Relaxed surfaces of ScCo2P2 (I4/mmm)

Miller indices refer to the conventional cell with roughly a = 3.7 Å, c = 9.0 Å. A slab's termination, or an adsorbate's site, needn't be the most stable one. Unless it was free, the lattice is the bulk crystal's, which may come from another functional.

A (001) slab (16 Co, 16 P and 8 Sc atoms), relaxed in r2SCAN:
40
Lattice="3.7311 0 0 0 7.4623 0 0 0 33.0972" pbc="T T F"
Sc 1.866 1.866 7.796
P 0 0.042 8.472
P 0 3.69 8.472
Co 1.866 0 9.711
Co 1.866 3.731 9.711
Co 0 5.597 9.688
Co 0 1.866 9.815
P 1.866 5.597 10.829
P 1.866 1.866 10.888
Sc 0 0.002 12.005
Sc 0 3.729 12.005
P 1.866 1.866 13.138
P 1.866 5.597 13.102
Co 0 1.866 14.275
Co 1.866 3.738 14.275
Co 0 5.597 14.267
Co 1.866 7.455 14.275
P 0 3.735 15.426
P 0 7.459 15.426
Sc 1.866 1.866 16.546
Sc 1.866 5.597 16.552
P 0 0.004 17.671
P 0 3.727 17.671
Co 1.866 0.007 18.822
Co 0 1.866 18.831
Co 1.866 3.724 18.822
Co 0 5.597 18.822
P 1.866 1.866 19.995
P 1.866 5.597 19.959
Sc 0 3.733 21.093
Sc 0 7.46 21.093
P 1.866 5.597 22.209
P 1.866 1.866 22.268
Co 0 5.597 23.283
Co 1.866 0 23.386
Co 0 1.866 23.409
Co 1.866 3.731 23.386
P 0 3.773 24.625
P 0 7.421 24.625
Sc 1.866 5.597 25.301

A (001) slab (8 Co, 8 P and 4 Sc atoms, net moment 0.8 μB), relaxed in r2SCAN with the first 10 atoms held:
20
Lattice="3.7311 0 0 0 3.7311 0 0 0 31.9759" pbc="T T F"
Sc 0 0 11.999
P 1.866 1.866 13.121
Co 1.866 0 14.273
Co 0 1.866 14.273
P 0 0 15.427
Sc 1.866 1.866 16.549
P 0 0 17.67
Co 1.866 0 18.824
Co 0 1.866 18.824
P 1.866 1.866 19.976
Sc 1.866 1.866 7.803
P 0 0 8.409
Co 1.866 0 9.723
Co 0 1.866 9.723
P 1.866 1.866 10.891
Sc 0 0 21.039
P 1.866 1.866 22.235
Co 1.866 0 23.352
Co 0 1.866 23.352
P 0 0 24.47

A (103) slab (40 Co, 40 P and 20 Sc atoms), relaxed in r2SCAN:
100
Lattice="3.7311 0 0 0 28.8497 0 0 0 25.4919" pbc="T T F"
P 0 3.37 7.67
Co 0 5.596 7.717
P 1.866 10.586 7.686
Co 1.866 12.813 7.675
P 0 17.795 7.67
Co 0 20.021 7.717
P 1.866 25.011 7.686
Co 1.866 27.237 7.675
Sc 1.866 1.45 8.151
P 1.866 6.519 8.234
Sc 0 8.661 8.161
P 0 13.743 8.226
Sc 1.866 15.874 8.151
P 1.866 20.944 8.234
Sc 0 23.086 8.161
P 0 28.168 8.226
Co 1.866 4.226 8.591
Co 0 11.454 8.582
Co 1.866 18.651 8.591
Co 0 25.879 8.582
Co 0 2.885 9.838
Co 1.866 10.078 9.849
Co 0 17.31 9.838
Co 1.866 24.503 9.849
P 0 0.681 10.069
P 1.866 7.888 10.083
P 0 15.106 10.069
P 1.866 22.313 10.083
Sc 0 5.737 10.407
Sc 1.866 12.952 10.389
Sc 0 20.162 10.407
Sc 1.866 27.376 10.389
P 1.866 3.584 10.695
P 0 10.791 10.689
P 1.866 18.009 10.695
P 0 25.216 10.689
Co 1.866 1.396 10.968
Co 0 8.595 10.977
Co 1.866 15.821 10.968
Co 0 23.02 10.977
Co 0 14.389 12.148
Co 0 28.814 12.148
Co 1.866 7.174 12.165
Co 1.866 21.599 12.165
P 1.866 5 12.444
P 0 12.213 12.429
P 1.866 19.425 12.444
P 0 26.637 12.429
Sc 0 2.844 12.746
Sc 1.866 10.056 12.746
Sc 0 17.269 12.746
Sc 1.866 24.481 12.746
P 1.866 0.688 13.048
P 1.866 15.112 13.048
P 0 7.9 13.063
P 0 22.325 13.063
Co 0 5.724 13.344
Co 1.866 12.938 13.327
Co 0 20.148 13.344
Co 1.866 27.363 13.327
Co 1.866 4.291 14.524
Co 0 11.518 14.515
Co 1.866 18.716 14.524
Co 0 25.942 14.515
P 1.866 2.103 14.797
P 0 9.321 14.803
P 1.866 16.528 14.797
P 0 23.746 14.803
Sc 1.866 7.161 15.103
Sc 0 14.375 15.085
Sc 1.866 21.586 15.103
Sc 0 28.8 15.085
P 0 5.006 15.423
P 1.866 12.224 15.409
P 0 19.431 15.423
P 1.866 26.649 15.409
Co 1.866 10.034 15.643
Co 1.866 24.459 15.643
Co 0 2.803 15.654
Co 0 17.227 15.654
Co 1.866 1.461 16.901
Co 0 8.658 16.91
Co 1.866 15.886 16.901
Co 0 23.083 16.91
Sc 1.866 4.238 17.341
P 0 6.369 17.266
Sc 0 11.451 17.331
P 1.866 13.593 17.258
Sc 1.866 18.663 17.341
P 0 20.794 17.266
Sc 0 25.876 17.331
P 1.866 28.018 17.258
Co 0 0.091 17.775
P 0 2.317 17.822
Co 1.866 7.3 17.817
P 1.866 9.526 17.806
Co 0 14.516 17.775
P 0 16.742 17.822
Co 1.866 21.725 17.817
P 1.866 23.951 17.806

A (102) slab (32 Co, 32 P and 16 Sc atoms), relaxed in r2SCAN:
80
Lattice="3.7311 0 0 0 23.5346 0 0 0 27.9018" pbc="T T F"
P 1.866 23.067 7.487
Co 0 0.263 8.224
Sc 0 21.196 8.323
Co 0 18.089 8.506
P 0 4.028 8.78
P 1.866 19.097 8.824
P 0 15.91 8.921
Co 1.866 4.926 9.485
Sc 1.866 2.222 9.581
Co 1.866 16.929 9.648
Co 1.866 22.89 9.718
Sc 1.866 14.125 9.765
Co 1.866 11.128 9.934
P 0 12.054 10.174
P 1.866 8.948 10.272
P 0 0.242 10.365
P 1.866 20.792 10.363
Co 0 4.103 11.017
Co 0 9.877 11.006
Sc 0 7.073 11.067
Co 0 15.866 11.142
Sc 0 18.766 11.113
Co 0 21.69 11.092
P 0 2.031 11.74
P 1.866 5.005 11.665
P 0 13.744 11.801
P 1.866 16.724 11.84
Co 1.866 2.923 12.451
Co 1.866 8.824 12.484
Sc 1.866 11.729 12.516
Co 1.866 14.635 12.541
Co 1.866 20.516 12.538
Sc 1.866 23.481 12.53
P 1.866 6.736 13.171
P 0 9.702 13.193
P 1.866 18.454 13.272
P 0 21.43 13.261
Co 0 1.751 13.908
Sc 0 4.7 13.887
Co 0 7.623 13.908
Co 0 13.478 13.993
Sc 0 16.402 14.013
Co 0 19.351 13.992
P 1.866 2.648 14.628
P 0 23.207 14.639
P 0 11.4 14.708
P 1.866 14.366 14.729
Co 1.866 0.586 15.361
Co 1.866 6.466 15.36
Sc 1.866 9.373 15.385
Co 1.866 12.277 15.417
Co 1.866 18.179 15.449
Sc 1.866 21.155 15.37
P 1.866 4.377 16.061
P 0 7.358 16.1
P 1.866 16.097 16.236
P 0 19.07 16.16
Sc 0 2.335 16.787
Co 0 5.235 16.758
Sc 0 14.028 16.834
Co 0 22.946 16.808
Co 0 11.225 16.894
Co 0 16.999 16.883
P 1.866 0.31 17.537
P 0 20.86 17.535
P 1.866 12.154 17.629
P 0 9.048 17.726
Co 1.866 9.974 17.966
Sc 1.866 6.977 18.135
Co 1.866 21.747 18.181
Co 1.866 4.173 18.252
Sc 1.866 18.88 18.32
Co 1.866 16.176 18.415
P 0 5.192 18.98
P 1.866 2.004 19.076
P 0 17.074 19.12
Co 0 3.012 19.394
Sc 0 23.44 19.577
Co 0 20.84 19.676
P 1.866 21.57 20.413

A (114) slab (48 Co, 48 P and 24 Sc atoms), relaxed in r2SCAN:
120
Lattice="5.2766 0 0 0 27.8679 0 0 0 25.2366" pbc="T T F"
Sc 0 6.083 7.761
Sc 0 20.017 7.761
P 0 3.334 8.154
P 2.638 6.552 8.205
P 0 17.268 8.154
P 2.638 20.486 8.205
P 2.638 10.167 8.283
P 0 13.726 8.319
P 2.638 24.101 8.283
P 0 27.66 8.319
Co 1.372 8.38 8.387
Co 3.904 8.38 8.387
Co 1.372 22.314 8.387
Co 3.904 22.314 8.387
Co 1.239 1.565 8.458
Co 4.038 1.565 8.458
Co 1.239 15.499 8.458
Co 4.038 15.499 8.458
Sc 2.638 4.017 9.224
Sc 0 10.877 9.192
Sc 2.638 17.95 9.224
Sc 0 24.811 9.192
P 2.638 1.217 9.998
P 0 8.159 10.003
P 2.638 11.627 9.951
Co 1.333 13.393 10.023
Co 3.944 13.393 10.023
P 2.638 15.151 9.998
P 0 22.093 10.003
P 2.638 25.561 9.951
Co 1.333 27.327 10.023
Co 3.944 27.327 10.023
P 0 4.663 10.059
Co 1.33 6.414 10.098
Co 3.946 6.414 10.098
P 0 18.597 10.059
Co 1.33 20.348 10.098
Co 3.946 20.348 10.098
Sc 0 1.978 10.857
Sc 2.638 8.901 10.887
Sc 0 15.912 10.857
Sc 2.638 22.835 10.887
P 2.638 2.68 11.724
P 0 9.651 11.732
Co 1.333 11.399 11.733
Co 3.944 11.399 11.733
P 0 13.136 11.722
P 2.638 16.614 11.724
P 0 23.585 11.732
Co 1.333 25.333 11.733
Co 3.944 25.333 11.733
P 0 27.07 11.722
Co 1.318 4.422 11.788
Co 3.959 4.422 11.788
P 2.638 6.173 11.823
Co 1.318 18.356 11.788
Co 3.959 18.356 11.788
P 2.638 20.107 11.823
Sc 0 6.905 12.601
Sc 2.638 13.879 12.641
Sc 0 20.839 12.601
Sc 2.638 27.813 12.641
P 0 0.669 13.408
P 0 14.603 13.408
Co 1.322 2.413 13.456
Co 3.954 2.413 13.456
P 0 4.157 13.516
P 2.638 7.655 13.499
Co 1.309 9.397 13.494
Co 3.968 9.397 13.494
P 2.638 11.138 13.5
Co 1.322 16.347 13.456
Co 3.954 16.347 13.456
P 0 18.091 13.516
P 2.638 21.589 13.499
Co 1.309 23.331 13.494
Co 3.968 23.331 13.494
P 2.638 25.072 13.5
Sc 0 11.876 14.337
Sc 0 25.81 14.337
Sc 2.638 4.866 14.356
Sc 2.638 18.8 14.356
Co 1.303 0.425 15.136
Co 3.974 0.425 15.136
Co 1.303 14.359 15.136
Co 3.974 14.359 15.136
P 2.638 2.167 15.174
P 0 5.639 15.199
Co 1.324 7.378 15.206
Co 3.953 7.378 15.206
P 2.638 12.625 15.239
P 2.638 16.1 15.174
P 0 19.573 15.199
Co 1.324 21.312 15.206
Co 3.953 21.312 15.206
P 2.638 26.559 15.239
P 0 9.137 15.26
P 0 23.07 15.26
Sc 0 2.87 16.011
Sc 0 16.804 16.011
Sc 2.638 9.856 16.08
Sc 2.638 23.79 16.08
Co 1.367 5.394 16.842
Co 3.91 5.394 16.842
Co 1.266 12.403 16.847
Co 4.011 12.403 16.847
Co 1.367 19.328 16.842
Co 3.91 19.328 16.842
Co 1.266 26.337 16.847
Co 4.011 26.337 16.847
P 0 10.61 16.928
P 0 24.544 16.928
P 0 0.305 17.038
P 2.638 3.526 17.03
P 2.638 7.261 16.989
P 0 14.239 17.038
P 2.638 17.46 17.03
P 2.638 21.195 16.989
Sc 2.638 0.773 17.461
Sc 2.638 14.707 17.461
